Relaxed structures from a DFT study of S on C's site at the Si core of the basal 30° Shockley partial in SiC (P63mc)

They can include metastable forms and reference structures, such as a clean host or a free molecule. Learned potentials proposed many of the starting structures, and made any amorphous part.

The defect in the dipole's cell (C447SSi448), relaxed in r2SCAN:
896
Lattice="19.1785 -20.1684 -0.681 18.2296 20.1684 0.7312 0 0 12.3107" pbc="T T T"
Si 11.867 0.266 0.043
C 19.03 -2.834 0.143
C 24.286 -2.817 0.096
Si 20.789 -2.198 0.107
C 15.389 -0.329 0.079
C 17.275 -17.956 0.201
Si 20.838 -17.332 0.202
C 20.883 -5.352 0.223
Si 19.092 -4.729 0.214
Si 24.435 -4.706 0.243
Si 15.482 -2.218 0.184
C 15.554 -15.434 0.289
C 20.889 -15.441 0.252
Si 19.114 -14.809 0.263
C 19.14 -12.913 0.29
C 24.501 -12.926 0.312
Si 15.585 -12.288 0.324
Si 20.924 -12.29 0.289
C 15.591 -10.404 0.321
C 20.929 -10.398 0.297
Si 17.367 -9.772 0.297
Si 22.71 -9.763 0.317
C 17.357 -7.88 0.275
C 22.698 -7.861 0.305
Si 15.578 -7.261 0.291
Si 20.91 -7.244 0.27
C 15.556 -5.376 0.263
C 26.253 -5.315 0.341
Si 13.777 -4.756 0.305
C 13.735 -2.863 0.27
Si 10.248 -2.318 0.335
C 13.806 -12.904 0.363
C 10.257 -10.393 0.425
C 26.286 -10.403 0.382
Si 12.036 -9.776 0.373
C 12.032 -7.894 0.352
Si 10.253 -7.286 0.415
Si 26.27 -7.234 0.375
C 10.249 -5.414 0.419
Si 28.071 -9.769 0.452
C 28.064 -7.854 0.482
Si 8.48 -4.785 0.496
C 8.487 -2.906 0.536
C 31.693 -5.353 0.622
Si 29.916 -4.703 0.562
Si 8.668 0.249 0.593
C 3.227 -2.845 0.675
C 30.013 -2.806 0.667
Si 5.003 -2.221 0.655
Si 31.811 -2.193 0.728
C 5.078 -0.326 0.753
Si 3.33 0.313 0.784
C 31.899 -0.295 0.86
Si 35.432 0.322 0.853
Si 30.163 0.353 0.921
C 3.428 2.204 0.878
Si 7.051 2.788 0.94
C 8.848 2.116 0.99
C 30.209 2.246 1.031
Si 33.744 2.846 0.97
C 7.091 4.686 0.997
Si 5.303 5.339 0.966
Si 7.111 7.86 1.04
Si 28.482 2.966 1.142
Si 10.698 5.298 1.122
Si 32.019 5.374 1.07
C 10.691 7.213 1.125
C 28.49 4.822 1.161
Si 26.71 5.419 1.234
C 26.709 7.295 1.228
Si 12.474 7.853 1.208
Si 28.488 7.903 1.17
C 12.468 9.753 1.22
Si 24.928 10.398 1.226
C 24.931 12.279 1.223
C 24.992 2.257 1.307
C 12.496 4.685 1.258
C 23.18 4.754 1.315
Si 16.076 5.35 1.325
Si 21.402 5.374 1.337
C 16.053 7.246 1.284
C 21.384 7.265 1.307
Si 17.829 7.876 1.304
Si 23.154 7.896 1.281
C 17.821 9.765 1.295
C 23.151 9.775 1.265
Si 14.254 10.389 1.267
Si 19.6 10.399 1.294
C 14.263 12.289 1.293
C 19.61 12.292 1.304
Si 12.484 12.923 1.261
Si 17.836 12.914 1.316
Si 23.162 12.908 1.271
C 23.179 14.791 1.304
Si 21.417 15.431 1.344
Si 25.055 0.361 1.418
C 14.338 2.191 1.417
C 19.701 2.217 1.417
Si 12.522 2.787 1.351
Si 17.913 2.838 1.419
Si 23.217 2.869 1.36
C 17.863 4.727 1.354
C 17.865 14.804 1.351
Si 16.096 15.437 1.356
C 16.153 17.333 1.421
Si 17.938 17.964 1.432
C 23.329 -0.296 1.505
Si 19.796 0.322 1.52
C 18.013 19.86 1.507
C 18.05 -0.32 1.563
Si 14.447 0.299 1.593
C 19.936 -17.958 1.728
Si 18.171 -17.328 1.748
C 16.382 -2.846 1.723
C 21.7 -2.82 1.673
S 27.277 -2.682 1.71
Si 18.136 -2.209 1.672
Si 23.463 -2.178 1.651
C 12.659 -0.351 1.69
C 18.217 -15.439 1.797
Si 16.448 -14.805 1.827
Si 21.793 -14.815 1.799
C 21.818 -12.916 1.827
Si 18.251 -12.29 1.833
Si 23.605 -12.295 1.848
C 18.258 -10.402 1.835
Si 20.035 -9.768 1.832
C 14.691 -7.882 1.84
C 20.025 -7.872 1.813
Si 18.242 -7.253 1.806
Si 23.589 -7.231 1.847
C 18.216 -5.365 1.767
C 23.567 -5.329 1.798
Si 16.433 -4.739 1.783
Si 21.764 -4.716 1.755
Si 12.823 -2.234 1.802
C 16.471 -12.913 1.854
Si 12.924 -12.276 1.912
C 12.927 -10.399 1.903
C 23.606 -10.398 1.863
Si 14.701 -9.772 1.863
Si 25.39 -9.766 1.911
C 25.381 -7.853 1.915
Si 12.911 -7.267 1.878
C 12.891 -5.38 1.861
Si 27.21 -4.882 1.896
Si 11.111 -4.759 1.94
C 11.064 -2.832 1.948
Si 9.365 -9.776 1.972
C 9.363 -7.9 1.959
Si 7.591 -7.277 2.021
Si 28.989 -7.25 2.042
C 7.6 -5.401 2.045
C 29.012 -5.341 2.073
Si 5.842 -4.75 2.108
Si 7.666 -2.259 2.118
Si 32.607 -4.725 2.186
C 5.879 -2.856 2.168
Si 2.357 -2.208 2.225
C 7.828 -0.366 2.196
C 32.681 -2.827 2.273
Si 34.467 -2.203 2.295
Si 29.376 -2.131 2.289
C 2.427 -0.313 2.301
Si 0.675 0.32 2.327
Si 6.028 0.288 2.28
C 34.539 -0.306 2.385
Si 32.783 0.332 2.424
Si 27.65 0.532 2.351
C 6.127 2.176 2.447
Si 4.346 2.821 2.434
C 29.317 -0.277 2.492
C 32.853 2.221 2.507
C 4.395 4.714 2.489
Si 9.78 2.728 2.619
Si 31.1 2.864 2.573
C 9.791 4.647 2.626
C 31.128 4.751 2.616
Si 8.001 5.31 2.56
C 8.008 7.223 2.584
C 27.624 2.354 2.706
Si 29.371 5.416 2.692
C 29.377 7.293 2.7
Si 9.794 7.849 2.654
C 9.79 9.756 2.682
Si 25.854 2.915 2.816
C 25.829 4.788 2.792
Si 13.394 5.33 2.799
Si 24.055 5.396 2.838
C 13.376 7.231 2.762
C 18.721 7.255 2.849
C 24.044 7.281 2.817
Si 15.156 7.866 2.812
Si 20.494 7.885 2.844
Si 25.819 7.902 2.773
C 15.148 9.758 2.811
C 20.488 9.77 2.831
C 25.816 9.776 2.757
Si 11.577 10.387 2.752
Si 16.931 10.394 2.833
Si 22.265 10.402 2.809
C 11.587 12.291 2.786
C 22.272 12.29 2.813
Si 15.165 12.914 2.842
Si 20.501 12.914 2.844
C 11.605 2.137 2.894
C 22.352 2.231 2.918
Si 15.236 2.825 2.945
Si 20.571 2.849 2.942
C 15.189 4.714 2.865
C 20.525 4.737 2.887
Si 18.743 5.362 2.886
C 16.942 12.289 2.851
C 15.199 14.804 2.881
C 20.525 14.801 2.878
Si 18.76 15.435 2.9
C 26.039 -0.23 2.982
Si 22.433 0.338 3.029
C 17.033 2.207 2.967
C 18.808 17.33 2.96
C 15.397 -0.333 3.123
C 20.689 -0.309 3.077
Si 17.142 0.312 3.078
C 19.034 -2.834 3.225
C 24.424 -2.791 3.23
Si 15.482 -2.222 3.249
Si 20.794 -2.197 3.193
C 17.276 -17.956 3.28
Si 20.839 -17.332 3.278
C 20.889 -15.442 3.329
Si 19.115 -14.809 3.34
Si 20.91 -7.245 3.349
C 15.556 -5.377 3.337
C 20.885 -5.354 3.303
Si 19.093 -4.729 3.294
Si 24.47 -4.699 3.331
C 13.735 -2.867 3.327
Si 11.788 0.256 3.291
C 15.555 -15.434 3.367
C 13.806 -12.904 3.441
C 19.14 -12.913 3.367
C 24.499 -12.923 3.39
Si 15.585 -12.289 3.4
Si 20.925 -12.29 3.367
C 15.591 -10.404 3.396
C 20.929 -10.398 3.374
Si 12.036 -9.776 3.449
Si 17.366 -9.773 3.373
Si 22.71 -9.764 3.395
C 12.032 -7.894 3.429
C 17.357 -7.88 3.351
C 22.7 -7.862 3.383
Si 15.578 -7.262 3.368
C 26.277 -5.32 3.437
Si 13.777 -4.758 3.378
Si 26.144 -2.05 3.418
C 10.257 -10.391 3.503
C 26.287 -10.404 3.461
Si 28.073 -9.773 3.532
Si 10.252 -7.288 3.483
Si 26.279 -7.24 3.473
C 10.247 -5.417 3.489
C 28.07 -7.86 3.56
Si 8.477 -4.791 3.584
C 8.474 -2.917 3.647
Si 10.226 -2.316 3.595
C 31.704 -5.358 3.702
Si 29.935 -4.712 3.662
C 3.228 -2.844 3.747
Si 5.005 -2.221 3.725
C 30.074 -2.824 3.823
Si 31.846 -2.189 3.849
C 5.087 -0.326 3.796
Si 3.334 0.313 3.841
Si 8.593 0.264 3.842
Si 35.437 0.322 3.934
C 31.892 -0.291 3.964
Si 30.137 0.368 4.042
C 3.431 2.203 3.953
Si 7.037 2.804 4.025
Si 33.746 2.847 4.05
Si 5.3 5.343 4.044
C 8.813 2.14 4.086
C 30.216 2.247 4.122
C 7.083 4.697 4.077
Si 32.021 5.375 4.149
Si 7.111 7.859 4.118
C 10.216 -0.507 4.158
Si 28.478 2.924 4.23
C 28.488 4.799 4.242
Si 10.699 5.298 4.197
C 10.691 7.213 4.202
Si 28.488 7.905 4.248
C 12.502 4.689 4.329
Si 26.714 5.414 4.313
C 26.71 7.293 4.305
Si 12.475 7.852 4.287
C 12.47 9.751 4.301
C 23.152 9.776 4.342
Si 14.255 10.388 4.346
Si 24.928 10.399 4.303
C 24.932 12.281 4.299
Si 12.49 12.919 4.341
Si 23.163 12.909 4.347
C 24.993 2.271 4.383
Si 12.535 2.797 4.423
Si 23.217 2.871 4.436
C 17.862 4.726 4.432
C 23.18 4.756 4.392
Si 16.074 5.349 4.404
Si 21.402 5.375 4.414
C 16.052 7.245 4.363
C 21.384 7.266 4.384
Si 17.828 7.876 4.382
Si 23.155 7.897 4.358
C 17.821 9.764 4.374
Si 19.6 10.398 4.372
C 14.267 12.287 4.372
C 19.611 12.291 4.383
Si 17.837 12.914 4.395
C 17.868 14.803 4.431
C 23.179 14.792 4.377
Si 16.099 15.436 4.436
Si 21.417 15.431 4.419
Si 25.096 0.391 4.497
C 14.354 2.192 4.489
C 19.697 2.217 4.496
Si 17.909 2.837 4.497
C 16.161 17.332 4.507
Si 17.942 17.963 4.514
C 18.031 -0.319 4.643
C 23.353 -0.287 4.569
Si 19.785 0.322 4.599
C 18.016 19.86 4.588
C 21.716 -2.82 4.748
Si 18.128 -2.208 4.749
Si 23.478 -2.174 4.746
C 12.843 -0.366 4.745
Si 14.531 0.298 4.655
C 19.939 -17.959 4.806
Si 18.173 -17.329 4.826
C 18.212 -5.365 4.844
Si 21.774 -4.719 4.832
C 16.371 -2.842 4.8
C 18.218 -15.439 4.876
Si 16.448 -14.805 4.906
Si 21.79 -14.811 4.878
C 16.47 -12.912 4.932
C 21.817 -12.914 4.905
Si 18.251 -12.29 4.911
Si 23.605 -12.295 4.927
C 18.257 -10.402 4.912
C 23.607 -10.398 4.942
Si 14.705 -9.778 4.94
Si 20.035 -9.769 4.909
C 14.702 -7.895 4.917
C 20.023 -7.873 4.89
Si 18.239 -7.253 4.883
Si 23.592 -7.232 4.925
C 12.924 -5.419 4.938
C 23.578 -5.335 4.872
Si 16.427 -4.738 4.861
C 27.216 -2.728 4.899
Si 12.867 -2.261 4.875
Si 12.924 -12.275 4.989
C 12.927 -10.398 4.981
Si 25.391 -9.765 4.992
C 9.366 -7.892 5.038
C 25.382 -7.854 4.998
Si 12.928 -7.287 4.956
Si 11.151 -4.838 5.014
Si 27.203 -4.661 4.977
C 11.163 -3.009 5.017
Si 9.366 -9.772 5.051
Si 7.59 -7.278 5.1
Si 28.972 -7.225 5.12
C 7.592 -5.406 5.125
C 28.985 -5.317 5.145
Si 5.832 -4.756 5.187
C 5.847 -2.87 5.247
Si 7.603 -2.25 5.2
Si 32.611 -4.726 5.267
Si 2.366 -2.208 5.305
Si 29.063 -2.146 5.275
C 7.616 -0.357 5.297
C 32.699 -2.833 5.369
Si 34.475 -2.202 5.383
C 2.446 -0.312 5.378
Si 0.684 0.318 5.406
Si 5.931 0.304 5.372
C 29.18 -0.261 5.536
C 34.547 -0.305 5.464
Si 32.795 0.334 5.5
C 6.103 2.19 5.528
Si 4.336 2.833 5.514
C 32.857 2.223 5.587
C 4.389 4.722 5.567
Si 8.003 5.311 5.637
Si 9.799 2.742 5.687
Si 31.105 2.867 5.654
C 9.797 4.654 5.703
C 31.13 4.753 5.696
C 8.009 7.223 5.663
Si 9.794 7.849 5.733
C 27.592 2.371 5.778
Si 29.373 5.419 5.763
C 13.375 7.229 5.842
C 29.378 7.295 5.775
Si 25.819 7.904 5.85
C 9.789 9.755 5.761
C 25.817 9.779 5.834
Si 11.573 10.393 5.83
C 10.244 -0.515 5.897
Si 25.837 2.933 5.894
C 15.187 4.714 5.946
C 25.823 4.8 5.871
Si 13.392 5.327 5.88
Si 24.051 5.402 5.916
C 18.722 7.256 5.927
C 24.043 7.285 5.895
Si 15.155 7.865 5.891
Si 20.494 7.885 5.922
C 15.148 9.758 5.89
C 20.489 9.77 5.909
Si 16.93 10.393 5.911
Si 22.265 10.403 5.887
C 11.576 12.301 5.861
C 16.942 12.288 5.929
C 22.274 12.291 5.89
Si 15.165 12.913 5.921
Si 20.502 12.915 5.922
C 25.947 -0.283 6.029
C 11.637 2.155 5.953
C 17.029 2.208 6.049
C 22.352 2.232 5.994
Si 15.231 2.824 6.025
Si 20.571 2.849 6.018
C 20.526 4.737 5.964
Si 18.744 5.362 5.963
C 15.201 14.803 5.961
C 20.528 14.802 5.956
Si 18.762 15.436 5.979
C 18.814 17.331 6.042
C 20.693 -0.31 6.147
Si 22.441 0.338 6.097
Si 27.595 0.553 6.143
C 15.387 -0.329 6.233
Si 11.867 0.266 6.198
Si 17.135 0.313 6.174
C 19.034 -2.834 6.296
C 24.422 -2.801 6.311
Si 15.479 -2.218 6.338
Si 20.795 -2.199 6.267
C 17.276 -17.955 6.359
Si 20.839 -17.331 6.358
C 15.555 -15.434 6.446
C 20.889 -15.441 6.408
Si 19.115 -14.808 6.419
C 19.14 -12.913 6.445
Si 20.924 -12.29 6.445
C 17.356 -7.881 6.429
Si 15.577 -7.262 6.446
Si 20.91 -7.246 6.425
C 15.554 -5.377 6.417
C 20.886 -5.355 6.377
Si 19.094 -4.73 6.368
Si 24.468 -4.7 6.414
C 13.733 -2.863 6.424
Si 26.205 -2.137 6.358
C 13.806 -12.904 6.519
C 24.502 -12.926 6.468
Si 15.584 -12.288 6.479
C 15.59 -10.404 6.477
C 20.929 -10.399 6.452
C 26.288 -10.404 6.539
Si 12.036 -9.775 6.528
Si 17.366 -9.773 6.452
Si 22.71 -9.764 6.472
C 12.032 -7.893 6.507
C 22.698 -7.863 6.459
Si 26.283 -7.21 6.545
C 26.28 -5.296 6.504
Si 13.775 -4.756 6.46
Si 10.248 -2.318 6.49
C 10.257 -10.392 6.58
Si 28.071 -9.766 6.609
C 28.067 -7.852 6.637
Si 10.253 -7.286 6.57
C 10.248 -5.414 6.574
Si 8.48 -4.785 6.651
Si 29.907 -4.696 6.723
C 8.486 -2.906 6.691
Si 8.668 0.249 6.748
C 31.685 -5.348 6.775
C 3.229 -2.845 6.831
C 29.958 -2.8 6.813
Si 5.004 -2.221 6.811
Si 31.777 -2.192 6.888
C 5.078 -0.326 6.908
Si 3.331 0.314 6.94
C 31.891 -0.296 7.017
Si 35.434 0.323 7.013
C 3.429 2.204 7.034
Si 30.151 0.343 7.091
C 8.848 2.116 7.145
Si 7.051 2.788 7.095
Si 33.746 2.847 7.13
Si 5.304 5.339 7.121
C 30.205 2.242 7.191
C 7.091 4.686 7.153
Si 32.019 5.375 7.229
Si 7.112 7.86 7.196
Si 28.481 2.97 7.3
C 28.491 4.826 7.317
Si 10.698 5.298 7.278
C 10.691 7.213 7.281
Si 28.489 7.904 7.325
C 12.496 4.685 7.413
Si 26.711 5.424 7.39
C 16.053 7.247 7.44
C 26.709 7.299 7.383
Si 12.473 7.854 7.364
Si 23.154 7.898 7.437
C 12.467 9.755 7.378
C 23.151 9.776 7.42
Si 14.252 10.391 7.423
Si 19.6 10.399 7.45
Si 24.928 10.399 7.381
C 14.26 12.291 7.448
C 24.932 12.28 7.378
Si 12.479 12.925 7.417
Si 23.163 12.908 7.427
C 24.991 2.257 7.456
Si 12.522 2.787 7.507
Si 23.216 2.869 7.513
C 17.862 4.727 7.509
C 23.179 4.755 7.47
Si 16.075 5.351 7.481
Si 21.401 5.375 7.492
C 21.384 7.266 7.462
Si 17.829 7.877 7.46
C 17.821 9.765 7.452
C 19.611 12.292 7.46
Si 17.836 12.915 7.473
C 17.867 14.803 7.509
C 23.18 14.791 7.46
Si 16.098 15.437 7.515
Si 21.418 15.431 7.5
Si 25.06 0.357 7.573
C 14.337 2.191 7.573
C 19.698 2.218 7.571
Si 17.911 2.839 7.573
C 16.161 17.332 7.591
Si 17.942 17.964 7.595
C 18.046 -0.321 7.715
C 23.328 -0.296 7.657
Si 14.446 0.299 7.748
Si 19.791 0.323 7.672
C 18.015 19.86 7.666
C 21.703 -2.823 7.821
Si 18.129 -2.21 7.822
Si 23.473 -2.185 7.809
C 12.658 -0.351 7.845
C 19.936 -17.958 7.884
Si 18.172 -17.327 7.904
C 18.213 -5.366 7.919
C 23.569 -5.339 7.948
Si 16.431 -4.74 7.936
Si 21.768 -4.719 7.908
C 16.377 -2.847 7.874
C 18.218 -15.438 7.953
Si 16.448 -14.804 7.983
Si 21.794 -14.814 7.955
C 16.471 -12.912 8.009
C 21.818 -12.915 7.982
Si 18.251 -12.29 7.988
Si 23.606 -12.293 8.003
C 18.257 -10.402 7.99
C 23.608 -10.396 8.018
Si 14.701 -9.772 8.018
Si 20.035 -9.769 7.986
C 14.691 -7.882 7.995
C 20.022 -7.874 7.966
Si 12.911 -7.267 8.034
Si 18.24 -7.254 7.96
Si 23.59 -7.232 8.001
C 12.89 -5.38 8.017
C 27.198 -2.718 7.967
Si 12.822 -2.234 7.957
Si 12.924 -12.276 8.068
C 12.926 -10.399 8.059
Si 9.365 -9.775 8.128
Si 25.392 -9.759 8.066
C 9.363 -7.9 8.115
C 25.383 -7.847 8.069
Si 11.111 -4.758 8.096
Si 27.188 -4.653 8.059
C 11.063 -2.832 8.104
Si 7.591 -7.277 8.177
Si 28.967 -7.219 8.198
C 7.6 -5.401 8.201
C 28.976 -5.315 8.221
Si 5.842 -4.75 8.264
Si 32.592 -4.721 8.34
C 5.88 -2.856 8.323
Si 7.667 -2.259 8.274
Si 29.051 -2.162 8.346
C 32.645 -2.825 8.426
Si 2.36 -2.208 8.383
C 7.829 -0.366 8.352
Si 6.029 0.288 8.436
Si 34.446 -2.201 8.45
C 2.428 -0.313 8.457
C 34.53 -0.305 8.54
Si 0.677 0.32 8.484
Si 27.627 0.549 8.502
C 29.268 -0.292 8.633
Si 32.771 0.329 8.581
C 6.128 2.176 8.603
Si 4.346 2.821 8.589
C 4.396 4.714 8.645
C 32.849 2.219 8.664
Si 31.094 2.859 8.732
Si 8.001 5.311 8.716
C 8.008 7.223 8.74
Si 9.78 2.728 8.775
C 9.791 4.647 8.781
C 31.126 4.749 8.773
Si 29.371 5.416 8.849
Si 9.793 7.852 8.81
C 9.787 9.759 8.838
C 27.614 2.368 8.859
C 25.827 4.797 8.944
C 13.376 7.232 8.918
C 29.377 7.294 8.857
Si 25.818 7.904 8.929
C 25.816 9.777 8.912
Si 11.571 10.396 8.907
C 11.571 12.304 8.939
C 11.606 2.137 9.049
Si 25.846 2.927 8.965
C 15.189 4.715 9.02
C 20.523 4.738 9.042
Si 13.394 5.331 8.954
Si 18.742 5.362 9.041
Si 24.052 5.4 8.993
C 18.721 7.256 9.005
C 24.043 7.284 8.972
Si 15.155 7.867 8.968
Si 20.493 7.886 9
C 15.147 9.76 8.967
C 20.488 9.771 8.986
Si 16.929 10.395 8.989
Si 22.265 10.402 8.965
C 16.938 12.291 9.006
C 22.273 12.29 8.968
Si 15.159 12.917 8.998
Si 20.502 12.915 8.999
C 15.189 14.809 9.036
C 20.526 14.801 9.034
C 26.031 -0.239 9.12
C 17.033 2.207 9.122
C 22.345 2.234 9.069
Si 15.235 2.825 9.1
Si 20.568 2.851 9.095
Si 18.761 15.436 9.056
C 18.812 17.329 9.119
C 20.678 -0.31 9.225
Si 17.141 0.311 9.232
Si 22.422 0.34 9.174
Si 20.773 -2.199 9.332
C 15.396 -0.334 9.278
C 17.275 -17.955 9.434
Si 20.84 -17.332 9.433
Si 19.089 -4.73 9.444
C 19.018 -2.835 9.37
C 24.4 -2.795 9.37
Si 15.481 -2.222 9.403
Si 26.19 -2.113 9.403
Si 11.789 0.256 9.447
C 15.555 -15.433 9.522
C 20.89 -15.441 9.485
Si 19.115 -14.809 9.496
C 19.14 -12.913 9.523
C 24.499 -12.923 9.545
Si 20.924 -12.29 9.522
C 20.928 -10.399 9.529
Si 17.366 -9.772 9.529
Si 22.709 -9.765 9.548
C 17.357 -7.88 9.506
C 22.695 -7.866 9.534
Si 15.578 -7.262 9.524
Si 20.908 -7.246 9.501
C 15.556 -5.376 9.492
C 20.878 -5.357 9.452
Si 13.777 -4.758 9.533
Si 24.459 -4.695 9.485
C 13.735 -2.867 9.482
C 13.807 -12.904 9.596
Si 15.585 -12.288 9.555
C 15.591 -10.404 9.551
C 26.287 -10.403 9.615
Si 12.036 -9.775 9.604
C 12.032 -7.894 9.585
Si 10.253 -7.288 9.638
Si 26.278 -7.208 9.618
C 10.247 -5.417 9.645
C 26.268 -5.296 9.585
C 10.257 -10.391 9.658
Si 28.069 -9.764 9.686
C 28.062 -7.85 9.715
Si 8.477 -4.791 9.74
Si 29.895 -4.7 9.803
C 8.474 -2.917 9.802
Si 10.227 -2.316 9.751
C 31.678 -5.348 9.853
C 3.23 -2.844 9.903
C 29.929 -2.805 9.907
Si 5.006 -2.221 9.88
Si 31.752 -2.189 9.972
C 5.088 -0.326 9.952
Si 3.335 0.313 9.997
Si 8.594 0.264 9.997
C 31.864 -0.294 10.112
Si 35.433 0.322 10.087
C 3.432 2.203 10.109
Si 30.102 0.345 10.183
C 8.813 2.14 10.242
Si 7.037 2.804 10.18
Si 33.744 2.847 10.203
C 7.083 4.697 10.232
Si 5.3 5.344 10.199
C 10.217 -0.506 10.314
C 30.203 2.236 10.274
Si 32.02 5.375 10.304
Si 7.111 7.861 10.272
Si 28.472 2.923 10.385
C 28.485 4.799 10.399
Si 10.699 5.299 10.352
C 10.691 7.214 10.357
Si 12.474 7.855 10.441
Si 28.487 7.905 10.403
C 24.982 2.285 10.521
C 12.502 4.69 10.484
C 23.176 4.761 10.546
Si 26.712 5.415 10.468
C 16.052 7.246 10.518
C 21.383 7.267 10.54
C 26.71 7.294 10.461
Si 17.828 7.877 10.538
Si 23.154 7.897 10.514
C 12.466 9.756 10.455
C 17.821 9.765 10.529
C 23.151 9.776 10.498
Si 14.251 10.392 10.501
Si 19.6 10.399 10.527
Si 24.928 10.4 10.458
C 14.258 12.292 10.526
C 19.609 12.292 10.537
C 24.932 12.281 10.455
Si 12.476 12.927 10.495
Si 17.835 12.915 10.55
Si 23.163 12.909 10.502
C 23.18 14.792 10.533
Si 25.076 0.405 10.604
C 14.354 2.192 10.645
Si 12.535 2.797 10.578
Si 23.211 2.877 10.586
C 17.862 4.726 10.587
Si 16.074 5.349 10.559
Si 21.4 5.377 10.569
C 17.863 14.804 10.585
Si 16.093 15.438 10.589
Si 21.418 15.431 10.575
C 23.334 -0.286 10.709
C 19.697 2.217 10.651
Si 17.91 2.837 10.652
C 16.151 17.333 10.656
Si 17.937 17.964 10.666
C 18.013 19.86 10.742
Si 23.418 -2.179 10.843
C 18.03 -0.319 10.798
Si 14.532 0.298 10.811
Si 19.784 0.322 10.752
C 21.667 -2.822 10.88
Si 18.126 -2.209 10.903
C 12.844 -0.366 10.901
C 19.938 -17.959 10.96
Si 18.172 -17.329 10.98
C 18.218 -15.439 11.031
Si 21.79 -14.811 11.033
C 20.023 -7.872 11.045
Si 18.24 -7.253 11.038
C 18.212 -5.364 10.999
C 23.558 -5.343 11.018
Si 16.427 -4.738 11.016
Si 21.759 -4.718 10.979
C 16.369 -2.842 10.956
C 27.157 -2.726 11.02
Si 12.869 -2.261 11.031
Si 16.448 -14.805 11.06
C 16.47 -12.912 11.087
C 21.816 -12.914 11.06
Si 12.924 -12.275 11.144
Si 18.251 -12.29 11.066
Si 23.604 -12.294 11.082
C 12.927 -10.398 11.136
C 18.257 -10.402 11.068
C 23.606 -10.397 11.096
Si 14.706 -9.778 11.096
Si 20.035 -9.768 11.064
Si 25.389 -9.764 11.141
C 14.703 -7.894 11.073
C 25.376 -7.854 11.141
Si 12.928 -7.287 11.111
Si 23.584 -7.235 11.073
C 12.924 -5.419 11.094
Si 27.181 -4.651 11.134
Si 9.366 -9.772 11.206
C 9.366 -7.892 11.193
Si 11.152 -4.838 11.17
C 11.164 -3.009 11.173
Si 7.59 -7.279 11.256
Si 28.966 -7.218 11.274
C 7.592 -5.406 11.281
C 28.972 -5.313 11.303
Si 5.832 -4.756 11.342
Si 32.597 -4.725 11.415
C 5.848 -2.87 11.403
Si 7.604 -2.251 11.356
C 32.664 -2.83 11.489
Si 2.364 -2.208 11.458
Si 29.012 -2.163 11.452
Si 34.455 -2.201 11.52
C 7.616 -0.357 11.452
C 2.445 -0.312 11.533
Si 5.931 0.304 11.528
C 34.539 -0.305 11.612
Si 0.683 0.319 11.559
Si 32.786 0.333 11.643
C 29.166 -0.273 11.702
C 6.103 2.19 11.683
C 32.853 2.222 11.738
Si 4.336 2.833 11.669
C 4.389 4.722 11.723
Si 9.799 2.742 11.842
Si 31.101 2.865 11.8
C 31.128 4.752 11.848
Si 8.003 5.312 11.792
C 8.008 7.223 11.818
C 27.587 2.362 11.935
C 9.797 4.654 11.858
Si 29.372 5.418 11.917
C 29.377 7.294 11.931
Si 9.793 7.851 11.887
C 9.788 9.758 11.915
Si 25.831 2.928 12.043
C 25.821 4.797 12.026
Si 13.392 5.327 12.035
C 13.375 7.23 11.996
Si 15.155 7.866 12.045
Si 25.818 7.904 12.006
C 15.147 9.759 12.044
C 25.817 9.778 11.989
Si 11.571 10.395 11.985
Si 22.265 10.403 12.042
C 11.572 12.304 12.019
C 22.273 12.291 12.046
C 10.244 -0.515 12.053
C 25.903 -0.217 12.148
C 11.637 2.155 12.108
C 22.355 2.233 12.149
C 15.188 4.714 12.101
C 20.526 4.737 12.12
Si 18.744 5.362 12.118
Si 24.049 5.401 12.071
C 18.722 7.256 12.082
C 24.042 7.284 12.05
Si 20.494 7.886 12.078
C 20.489 9.771 12.064
Si 16.929 10.394 12.066
C 16.939 12.29 12.083
Si 15.161 12.915 12.075
Si 20.502 12.915 12.076
C 15.192 14.806 12.112
C 20.527 14.802 12.11
Si 18.76 15.436 12.132
Si 25.945 -2.053 12.221
Si 22.44 0.339 12.245
C 17.031 2.207 12.205
Si 15.232 2.824 12.181
Si 20.572 2.849 12.174
C 18.811 17.331 12.193
C 20.693 -0.309 12.303
Si 17.137 0.312 12.331
Si 27.587 0.543 12.3
